Relaxed surfaces of Ti2O28Ba25Cs2 (P4mm)

Miller indices refer to the conventional cell with roughly a = 5.5 Å, c = 44.4 Å. A slab's termination, or an adsorbate's site, needn't be the most stable one. Unless it was free, the lattice is the bulk crystal's, which may come from another functional.

A (001) slab (25 Ba, 2 Cs, 28 O and 2 Ti atoms), relaxed in r2SCAN+rVV10 with the first 50 atoms held:
57
Lattice="5.534 0 0 0 5.534 0 0 0 57.2345" pbc="T T F"
Ba 0 0 14.141
O 2.767 0 14.085
O 0 2.767 14.085
Ba 2.767 2.767 14.2
O 0 0 16.904
Ba 2.767 0 16.93
Ba 0 2.767 16.93
O 2.767 2.767 17.009
Ba 0 0 19.676
O 2.767 0 19.672
O 0 2.767 19.672
Ba 2.767 2.767 19.693
O 0 0 22.394
Ba 2.767 0 22.432
Ba 0 2.767 22.432
O 2.767 2.767 22.431
Ba 0 0 25.212
O 2.767 0 25.173
O 0 2.767 25.173
Ba 2.767 2.767 25.215
Ti 2.767 0 27.166
O 1.382 1.382 27.179
O 4.152 1.382 27.179
Ti 0 2.767 27.166
O 1.382 4.152 27.179
O 4.152 4.152 27.179
Ba 0 0 29.117
Ba 2.767 2.767 29.117
O 2.767 0 29.202
O 0 2.767 29.202
Ba 2.767 0 31.881
Ba 0 2.767 31.881
O 2.767 2.767 31.936
O 0 0 32.017
Ba 0 0 34.644
Ba 2.767 2.767 34.631
O 2.767 0 34.721
O 0 2.767 34.721
O 2.767 2.767 37.333
Ba 2.767 0 37.391
Ba 0 2.767 37.391
O 0 0 37.596
Ba 2.767 2.767 40.13
Ba 0 0 40.162
O 2.767 0 40.318
O 0 2.767 40.318
O 2.767 2.767 42.627
Ba 2.767 0 42.938
Ba 0 2.767 42.938
O 0 0 43.466
Cs 0 0 8.139
O 0 0 11.399
Ba 2.767 0 11.442
Ba 0 2.767 11.442
O 2.767 2.767 11.685
Ba 0 0 45.912
Cs 2.767 2.767 49.179

A (201) slab (100 Ba, 8 Cs, 112 O and 8 Ti atoms), relaxed in r2SCAN+rVV10 with the first 91 atoms held:
228
Lattice="5.534 0 0 0 89.0226 0 0 0 27.4298" pbc="T T F"
Ba 0 33.948 11.697
O 2.767 34.026 11.702
O 0 78.432 11.695
Ba 2.767 78.459 11.697
O 0 36.683 11.867
Ba 2.767 36.705 11.869
Ba 0 81.199 11.868
O 2.767 81.195 11.867
Ba 0 39.438 12.039
O 2.767 39.438 12.039
O 0 83.911 12.037
Ba 2.767 83.95 12.039
O 0 42.174 12.209
Ba 2.767 42.216 12.212
Ba 0 86.725 12.212
O 2.767 86.685 12.209
Ti 0 44.163 12.333
Ti 2.767 88.675 12.333
Ba 0 1.599 12.455
O 2.767 1.684 12.46
Ba 2.767 46.111 12.455
O 0 46.195 12.46
Ba 2.767 4.358 12.626
O 0 4.493 12.635
Ba 0 48.869 12.626
O 2.767 48.924 12.63
Ba 0 7.116 12.798
O 2.767 7.193 12.803
Ba 2.767 51.614 12.797
O 0 51.704 12.803
Ba 2.767 9.857 12.969
O 0 10.062 12.982
O 2.767 54.311 12.965
Ba 0 54.368 12.969
Ba 0 12.623 13.141
Ba 2.767 57.102 13.139
O 2.767 12.779 13.151
O 0 57.29 13.151
Ba 2.767 15.393 13.314
O 0 15.921 13.347
O 2.767 59.594 13.294
Ba 0 59.905 13.314
Ba 0 18.356 13.498
O 1.382 44.09 13.716
O 4.152 44.09 13.716
Cs 2.767 66 13.693
O 1.382 88.601 13.713
O 4.152 88.601 13.713
Cs 0 25.052 13.915
O 0 28.286 14.117
Ba 2.767 28.301 14.118
Ba 0 72.812 14.118
O 2.767 73.046 14.132
O 2.767 30.935 14.282
Ba 0 30.991 14.285
O 0 75.447 14.282
Ba 2.767 75.562 14.289
O 0 33.749 14.457
Ba 2.767 33.776 14.459
Ba 0 78.287 14.459
O 2.767 78.365 14.464
Ba 0 36.516 14.629
O 2.767 36.511 14.629
O 0 81.023 14.629
Ba 2.767 81.044 14.63
O 0 39.228 14.798
Ba 2.767 39.266 14.801
Ba 0 83.778 14.801
O 2.767 83.777 14.801
Ba 0 42.042 14.973
O 2.767 42.002 14.971
O 0 86.513 14.971
Ba 2.767 86.555 14.974
Ti 2.767 43.991 15.095
Ti 0 88.503 15.095
Ba 2.767 1.428 15.216
O 0 1.512 15.221
Ba 0 45.939 15.216
O 2.767 46.023 15.221
Ba 0 4.186 15.388
O 2.767 4.241 15.391
Ba 2.767 48.697 15.388
O 0 48.833 15.396
Ba 2.767 6.931 15.559
O 0 7.021 15.565
Ba 0 51.455 15.56
O 2.767 51.532 15.565
O 2.767 9.628 15.727
Ba 0 9.685 15.731
Ba 2.767 54.196 15.731
O 0 54.401 15.743
Cs 0.003 26.324 7.347
O 4.35 44.444 8.373
O 3.97 88.951 8.368
Ba 5.506 73.39 8.628
O 0.002 28.845 8.801
Ba 2.771 28.908 8.754
Ba 0.002 31.454 8.773
Ba 2.759 76.004 8.774
O 2.766 31.476 8.948
O 2.868 73.544 8.868
O 0.008 75.953 8.937
Ba 2.767 34.164 8.989
Ba 5.531 78.669 9.009
O 5.519 34.214 9.137
Ba 5.532 36.879 9.148
O 2.821 78.788 9.142
Ba 2.771 81.403 9.142
O 2.747 36.952 9.266
Ba 2.773 39.581 9.319
O 0.027 81.452 9.277
Ba 5.53 84.094 9.326
Ba 0.022 42.337 9.37
O 2.646 42.46 9.361
Ba 2.75 86.852 9.367
O 0.124 86.963 9.376
O 5.467 39.593 9.472
Ti 3.003 44.356 9.534
O 2.85 84.126 9.475
Ti 5.304 88.868 9.539
O 0.117 1.78 9.635
Ba 2.75 1.856 9.628
O 2.652 46.293 9.621
Ba 0.023 46.36 9.637
Ba 5.53 4.599 9.907
Ba 2.771 49.093 9.907
Ba 5.531 62.565 10.038
O 2.869 4.599 10.07
Ba 2.776 7.304 10.052
O 5.475 49.182 10.066
Ba 5.53 51.795 10.07
O 0.044 7.309 10.221
Ba 5.531 10.018 10.225
O 2.746 51.808 10.192
Ba 2.764 54.501 10.246
O 2.884 9.946 10.434
Ba 2.773 12.732 10.387
O 5.523 54.689 10.413
Ba 5.532 57.22 10.363
Ba 5.476 15.44 10.539
Cs 2.765 21.671 10.459
O 0.073 12.865 10.634
O 2.756 57.332 10.551
Ba 2.765 59.867 10.747
O 5.532 60.325 10.772
O 3.045 15.134 10.867
O 1.228 44.277 10.855
Cs 5.52 69.825 10.894
O 1.539 88.786 10.861
O 4.061 44.258 11.027
O 4.242 88.768 11.03
O 0.008 72.972 11.119
O 2.782 28.757 11.234
Ba 0.003 28.495 11.329
Ba 2.765 73.028 11.314
O 0.005 31.161 11.4
O 2.753 75.703 11.427
Ba 2.77 31.291 11.597
Ba 5.527 75.715 11.56
Ba 2.777 12.33 15.807
Ba 5.514 56.95 15.88
O 2.724 57.03 15.98
O 0.023 12.567 16.106
Ba 0.006 15.198 16.1
Ba 2.752 59.679 16.101
O 2.824 14.858 16.155
O 0.003 60.247 16.256
Ba 5.515 62.632 16.32
O 1.294 43.918 16.4
O 1.473 88.43 16.404
O 2.933 28.516 16.586
O 3.997 43.91 16.571
O 0.007 72.83 16.617
O 4.306 88.42 16.574
Ba 2.768 72.801 16.693
Ba 5.494 28.268 16.773
O 0.027 30.846 16.862
O 2.772 75.361 16.877
Ba 2.767 30.931 17.037
O 2.793 33.729 17.024
O 0.018 78.158 17.027
Ba 5.532 33.648 17.15
Ba 0.002 75.398 17.051
Cs 2.774 20.599 17.151
O 5.526 36.391 17.234
Ba 2.768 78.159 17.16
O 2.787 80.904 17.247
Ba 0.003 80.866 17.349
Ba 2.767 36.368 17.358
O 2.699 39.084 17.37
O 0.069 83.566 17.37
Ba 0.007 39.07 17.508
Ba 2.761 83.576 17.513
Cs 0.003 69.855 17.565
Ba 2.788 41.809 17.805
O 5.416 41.902 17.806
Ba 5.512 86.315 17.8
O 2.887 86.414 17.818
Ti 0.233 43.826 17.891
Ti 2.531 88.332 17.897
Ba 5.512 1.317 18.048
O 0.061 4.123 17.961
O 5.421 45.744 18.045
O 2.703 48.588 17.952
O 2.887 1.223 18.065
Ba 2.763 4.062 18.112
Ba 2.789 45.836 18.056
Ba 0.01 48.6 18.115
O 0.001 51.285 18.139
O 2.791 6.728 18.167
Ba 0.004 6.764 18.28
O 0.015 9.543 18.303
Ba 2.768 51.295 18.303
O 2.837 53.929 18.275
Ba 2.772 9.463 18.451
O 2.782 12.157 18.468
Ba 5.524 54.028 18.453
O 0.033 56.829 18.465
O 3.007 59.141 18.506
Ba 2.78 14.69 18.622
Ba 0.011 12.142 18.669
Ba 2.749 56.694 18.654
O 0.013 15.071 18.762
Ba 5.459 59.38 18.877
O 1.568 43.749 19.063
O 1.183 88.258 19.059
Cs 2.752 65.06 19.805
Ba 0.013 16.958 20.126

A (100) slab (50 Ba, 4 Cs, 56 O and 4 Ti atoms), relaxed in r2SCAN+rVV10 with the first 55 atoms held:
114
Lattice="5.534 0 0 0 44.4252 0 0 0 27.448" pbc="T T F"
Ti 0 -0.004 12.339
Ba 2.767 1.948 12.339
O 0 2.032 12.339
Ba 0 4.711 12.339
O 2.767 4.766 12.339
Ba 2.767 7.461 12.339
O 0 7.551 12.339
Ba 0 10.221 12.339
O 2.767 10.164 12.339
Ba 2.767 12.96 12.339
O 0 13.148 12.339
O 2.767 15.457 12.339
Ba 0 15.768 12.339
Cs 2.767 21.875 12.339
Ba 0 28.7 12.339
O 2.767 28.934 12.339
O 0 31.34 12.339
Ba 2.767 31.455 12.339
Ba 0 34.186 12.339
O 2.767 34.264 12.339
O 0 36.927 12.339
Ba 2.767 36.948 12.339
Ba 0 39.687 12.339
O 2.767 39.686 12.339
O 0 42.428 12.339
Ba 2.767 42.47 12.339
O 1.382 0.009 13.724
O 4.152 0.009 13.724
Ti 2.767 -0.004 15.106
Ba 0 1.947 15.106
O 2.767 2.032 15.106
Ba 2.767 4.711 15.106
O 0 4.847 15.106
Ba 0 7.474 15.106
O 2.767 7.551 15.106
Ba 2.767 10.221 15.106
O 0 10.426 15.106
Ba 0 12.992 15.106
O 2.767 13.148 15.106
Ba 2.767 15.768 15.106
O 0 16.297 15.106
Ba 0 18.736 15.106
Cs 0 25.445 15.106
O 0 28.685 15.106
Ba 2.767 28.7 15.106
O 2.767 31.34 15.106
Ba 0 31.396 15.106
O 0 34.159 15.106
Ba 2.767 34.186 15.106
Ba 0 36.932 15.106
O 2.767 36.927 15.106
O 0 39.649 15.106
Ba 2.767 39.687 15.106
O 2.767 42.428 15.106
Ba 0 42.468 15.106
O 4.351 0.019 8.37
Cs 5.531 26.225 8.495
Ba 5.532 18.164 8.839
Ti 3.003 0.01 9.533
O 2.652 1.944 9.495
Ba 0.023 2.018 9.51
Ba 0.022 42.411 9.498
O 2.648 42.525 9.484
Ba 2.771 4.767 9.611
Ba 5.531 7.474 9.608
Ba 2.764 10.189 9.616
Ba 5.532 12.91 9.569
Ba 5.532 31.476 9.567
Ba 2.766 34.222 9.635
Ba 5.531 36.942 9.614
Ba 2.772 39.653 9.617
O 2.746 7.483 9.725
O 2.76 13.017 9.722
O 5.532 15.996 9.734
O 2.761 31.453 9.722
O 2.746 36.997 9.721
O 5.476 4.857 9.764
O 5.524 10.369 9.765
Ba 2.765 15.559 9.784
Ba 2.766 28.88 9.77
O 5.527 28.899 9.783
O 5.516 34.248 9.765
O 5.466 39.657 9.764
O 1.228 0.014 10.854
O 4.061 0.008 11.029
O 1.294 0.006 16.412
O 3.998 0.011 16.583
O 3.039 15.356 17.555
O 2.945 29.074 17.583
O 2.706 4.777 17.672
O 0.006 7.486 17.691
O 2.844 10.136 17.652
O 0.06 13.062 17.676
O 0.027 31.426 17.719
O 2.799 34.317 17.673
O 5.528 36.986 17.712
O 2.702 39.679 17.679
Ba 0.012 4.786 17.835
Ba 5.529 10.223 17.843
Ba 5.494 28.846 17.767
Ba 5.532 34.215 17.797
Ba 2.767 36.952 17.838
Ba 0.008 39.656 17.821
Ti 0.234 0.009 17.907
O 5.422 1.939 17.936
Ba 2.79 2.024 17.945
Ba 2.771 7.492 17.857
Ba 2.771 12.929 17.85
Ba 5.475 15.628 17.884
Ba 2.767 31.509 17.852
Ba 2.788 42.413 17.949
O 5.416 42.515 17.945
Cs 2.765 21.619 18.291
O 1.569 0.011 19.081

A (001) slab (50 Ba, 4 Cs, 56 O and 4 Ti atoms), relaxed in r2SCAN+rVV10 with the first 102 atoms held:
114
Lattice="5.534 0 0 0 11.068 0 0 0 60.8052" pbc="T T F"
Ba 0 0 14.141
O 2.767 0 14.085
O 0 2.767 14.085
Ba 0 5.534 14.141
O 2.767 5.534 14.085
O 0 8.301 14.085
Ba 2.767 2.767 14.2
Ba 2.767 8.301 14.2
O 0 0 16.904
Ba 2.767 0 16.93
Ba 0 2.767 16.93
O 0 5.534 16.904
Ba 2.767 5.534 16.93
Ba 0 8.301 16.93
O 2.767 2.767 17.009
O 2.767 8.301 17.009
Ba 0 0 19.676
O 2.767 0 19.672
O 0 2.767 19.672
Ba 2.767 2.767 19.693
Ba 0 5.534 19.676
O 2.767 5.534 19.672
O 0 8.301 19.672
Ba 2.767 8.301 19.693
O 0 0 22.394
Ba 2.767 0 22.432
Ba 0 2.767 22.432
O 2.767 2.767 22.431
O 0 5.534 22.394
Ba 2.767 5.534 22.432
Ba 0 8.301 22.432
O 2.767 8.301 22.431
Ba 0 0 25.212
O 2.767 0 25.173
O 0 2.767 25.173
Ba 2.767 2.767 25.215
Ba 0 5.534 25.212
O 2.767 5.534 25.173
O 0 8.301 25.173
Ba 2.767 8.301 25.215
Ti 2.767 0 27.166
O 1.382 1.382 27.179
O 4.152 1.382 27.179
Ti 0 2.767 27.166
O 1.382 4.152 27.179
O 4.152 4.152 27.179
Ti 2.767 5.534 27.166
O 1.382 6.916 27.179
O 4.152 6.916 27.179
Ti 0 8.301 27.166
O 1.382 9.686 27.179
O 4.152 9.686 27.179
Ba 0 0 29.117
Ba 2.767 2.767 29.117
Ba 0 5.534 29.117
Ba 2.767 8.301 29.117
O 2.767 0 29.202
O 0 2.767 29.202
O 2.767 5.534 29.202
O 0 8.301 29.202
Ba 2.767 0 31.881
Ba 0 2.767 31.881
O 2.767 2.767 31.936
Ba 2.767 5.534 31.881
Ba 0 8.301 31.881
O 2.767 8.301 31.936
O 0 0 32.017
O 0 5.534 32.017
Ba 0 0 34.644
Ba 2.767 2.767 34.631
Ba 0 5.534 34.644
Ba 2.767 8.301 34.631
O 2.767 0 34.721
O 0 2.767 34.721
O 2.767 5.534 34.721
O 0 8.301 34.721
O 2.767 2.767 37.333
O 2.767 8.301 37.333
Ba 2.767 0 37.391
Ba 0 2.767 37.391
Ba 2.767 5.534 37.391
Ba 0 8.301 37.391
O 0 0 37.596
O 0 5.534 37.596
Ba 2.767 2.767 40.13
Ba 2.767 8.301 40.13
Ba 0 0 40.162
Ba 0 5.534 40.162
O 2.767 0 40.318
O 0 2.767 40.318
O 2.767 5.534 40.318
O 0 8.301 40.318
O 2.767 2.767 42.627
O 2.767 8.301 42.627
Ba 2.767 0 42.938
Ba 0 2.767 42.938
Ba 2.767 5.534 42.938
Ba 0 8.301 42.938
O 0 0 43.466
O 0 5.534 43.466
Ba 0 0 45.906
Ba 0 5.534 45.906
Cs 0 0 8.299
O 0 0 11.369
Ba 0 2.823 11.445
Ba 2.767 5.534 11.414
Ba 0 8.245 11.445
Ba 2.767 0 11.459
O 0 5.534 11.576
O 2.767 2.77 11.656
O 2.767 8.298 11.656
Cs 2.767 2.68 49.075
Cs 2.767 8.388 49.075
Cs 0 5.534 52.612

A (101) slab (50 Ba, 4 Cs, 56 O and 4 Ti atoms), relaxed in r2SCAN+rVV10 with the first 39 atoms held:
114
Lattice="5.534 0 0 0 44.7686 0 0 0 27.3631" pbc="T T F"
Ba 0 39.041 11.72
O 2.767 39.04 11.72
Ba 0 17.909 11.876
O 0 41.761 12.059
Ba 2.767 41.802 12.064
Ti 0 43.739 12.306
Ba 2.767 0.906 12.547
O 0 0.99 12.557
Cs 0 24.566 12.706
Ba 0 3.649 12.888
O 2.767 3.703 12.895
O 0 27.781 13.106
Ba 2.767 27.796 13.108
Ba 2.767 6.378 13.228
O 0 6.467 13.239
O 2.767 30.416 13.434
Ba 0 30.471 13.441
Ba 0 9.116 13.569
O 2.767 9.059 13.562
O 1.382 43.58 13.682
O 4.152 43.58 13.682
O 0 33.213 13.783
Ba 2.767 33.239 13.786
Ba 2.767 11.835 13.908
O 0 12.021 13.931
Ba 0 35.964 14.125
O 2.767 35.96 14.125
O 2.767 14.312 14.217
Ba 0 14.621 14.255
O 0 38.661 14.461
Ba 2.767 38.699 14.466
O 2.767 41.419 14.805
Ba 0 41.458 14.81
Cs 2.767 20.681 15.01
Ti 2.767 43.397 15.051
Ba 0 0.564 15.292
O 2.767 0.648 15.303
Ba 2.767 3.307 15.634
O 0 3.441 15.651
Ba 2.798 34.274 8.226
Ba 2.765 12.685 8.448
O 4.32 44.287 8.355
O 5.418 34.329 8.462
Ba 0.015 36.81 8.657
O 5.517 13.015 8.782
Ba 0.003 15.381 8.81
O 2.761 36.761 8.783
O 2.745 14.956 9.049
Ba 2.779 39.418 9.046
Cs 2.768 21.223 9.091
O 5.404 39.488 9.19
Ba 0.019 42.133 9.22
O 2.646 42.228 9.236
Ti 2.996 44.114 9.526
Ba 0.017 1.336 9.749
O 2.642 1.267 9.742
Ba 2.77 4.017 10.18
O 5.464 4.064 10.354
Ba 5.531 6.696 10.47
Ba 5.503 28.185 10.467
O 2.742 6.672 10.668
O 2.91 28.395 10.667
O 2.764 33.652 10.668
Ba 2.77 30.832 10.778
Ba 0.003 33.542 10.835
O 1.233 43.947 10.848
Ba 2.764 9.309 10.881
O 0.028 30.649 10.921
O 2.762 12.159 11.013
O 4.067 43.918 11.002
O 5.52 9.377 11.092
Ba 5.532 12.005 11.064
O 0.016 36.349 11.276
Ba 2.778 36.296 11.409
Ba 2.768 14.9 11.536
O 5.533 15.566 11.553
Ba 0.005 27.547 15.762
O 2.793 27.738 15.827
Ba 5.528 6.072 15.946
O 2.752 6.062 16.1
O 2.746 33.123 16.271
Ba 2.773 30.291 16.378
O 1.298 43.238 16.355
Ba 2.763 8.83 16.51
O 2.766 11.751 16.48
O 0.005 30.2 16.512
Ba 0.002 32.993 16.452
O 4.001 43.219 16.513
Ba 5.532 11.579 16.636
O 0.004 9.026 16.7
O 5.515 35.711 16.7
Ba 2.766 14.217 16.768
O 5.533 14.626 16.849
Ba 2.765 35.671 16.862
O 2.686 38.377 17.015
Ba 0.004 38.348 17.161
Ba 2.781 41.044 17.621
O 5.406 41.133 17.615
Ti 0.225 43.046 17.829
Ba 5.533 16.682 17.985
O 5.42 0.186 18.107
Ba 2.786 0.25 18.134
O 2.666 2.911 18.171
Ba 2.774 26.959 18.22
Ba 0.008 2.973 18.314
O 0.005 27.096 18.302
O 5.527 5.685 18.562
Ba 2.757 5.583 18.701
O 2.761 29.287 18.727
O 2.888 8.067 18.875
Ba 0.009 29.449 19.009
O 1.539 42.881 19.01
Ba 5.49 8.162 19.143
Cs 0.006 24.221 19.057

A (100) slab (50 Ba, 4 Cs, 56 O and 4 Ti atoms), relaxed in r2SCAN+rVV10 with the first 30 atoms held:
114
Lattice="5.534 0 0 0 44.4252 0 0 0 27.448" pbc="T T F"
O 1.382 0.009 12.339
O 4.152 0.009 12.339
Ti 0 -0.004 13.724
Ba 2.767 1.948 13.724
O 0 2.032 13.724
Ba 0 4.711 13.724
O 2.767 4.766 13.724
Ba 2.767 7.461 13.724
O 0 7.551 13.724
Ba 0 10.221 13.724
O 2.767 10.164 13.724
Ba 2.767 12.96 13.724
O 0 13.148 13.724
O 2.767 15.457 13.724
Ba 0 15.768 13.724
Cs 2.767 21.875 13.724
Ba 0 28.7 13.724
O 2.767 28.934 13.724
O 0 31.34 13.724
Ba 2.767 31.455 13.724
Ba 0 34.186 13.724
O 2.767 34.264 13.724
O 0 36.927 13.724
Ba 2.767 36.948 13.724
Ba 0 39.687 13.724
O 2.767 39.686 13.724
O 0 42.428 13.724
Ba 2.767 42.47 13.724
O 1.382 0.009 15.109
O 4.152 0.009 15.109
O 0 42.798 7.524
O 0 1.715 7.571
Ba 2.767 2.118 8.108
Ba 0 4.874 8.122
Ba 2.767 7.494 8.141
Ba 0 10.161 8.149
Ba 0 15.487 8.115
Ba 0 39.575 8.13
Ba 2.767 42.343 8.094
Ba 2.767 12.823 8.163
Ba 0 28.975 8.188
Ba 2.767 31.596 8.168
Ba 0 34.247 8.177
Ba 2.767 36.936 8.159
Ti 0 0.029 8.289
O 0 31.525 8.344
O 0 37.069 8.333
O 2.767 39.89 8.34
O 2.767 4.591 8.351
O 0 7.427 8.362
O 2.767 10.055 8.404
O 0 12.992 8.404
O 2.767 29.143 8.43
O 2.767 34.391 8.371
O 2.767 15.27 8.455
O 1.409 0.016 9.412
O 4.125 0.016 9.412
O 0 4.699 10.655
O 2.767 7.427 10.748
O 0 16.255 10.716
Ba 0 18.635 10.732
Cs 0 25.553 10.655
O 0 28.744 10.699
O 0 34.257 10.737
O 2.767 37.028 10.736
O 0 39.787 10.655
O 2.767 1.964 10.769
O 0 10.275 10.769
O 2.767 31.495 10.842
O 2.767 42.495 10.767
O 2.767 12.963 10.872
Ba 2.767 15.653 10.898
Ba 2.767 28.798 10.9
Ti 2.767 0.007 11.027
Ba 2.767 4.765 10.971
Ba 0 7.471 10.96
Ba 2.767 10.165 10.962
Ba 0 12.869 10.963
Ba 0 31.491 10.967
Ba 2.767 34.231 10.956
Ba 0 36.942 10.957
Ba 2.767 39.662 10.964
Ba 0 2.021 11.066
Ba 0 42.416 11.056
O 0 5.023 16.194
O 0 10.529 16.237
O 0 16.175 16.223
O 0 28.777 16.206
O 0 34.069 16.225
O 0 39.451 16.195
O 2.767 7.754 16.258
O 2.767 13.203 16.316
Ba 2.767 15.691 16.277
Ba 2.767 28.802 16.288
O 2.767 31.297 16.309
O 2.767 36.75 16.255
O 2.767 2.189 16.351
Ba 0 7.451 16.449
Ba 2.767 10.23 16.435
Ba 2.767 34.212 16.431
O 2.767 42.279 16.358
Ba 2.767 4.576 16.472
Ba 0 12.993 16.463
Ba 0 31.429 16.484
Ba 0 36.955 16.452
Ba 2.767 39.814 16.453
Ba 0 1.805 16.736
Ba 0 42.586 16.738
Ti 2.767 44.377 16.748
Ba 0 18.467 16.836
Cs 0 25.936 17.196
O 1.382 44.411 17.827
O 4.152 44.411 17.827
Cs 2.767 21.758 19.599
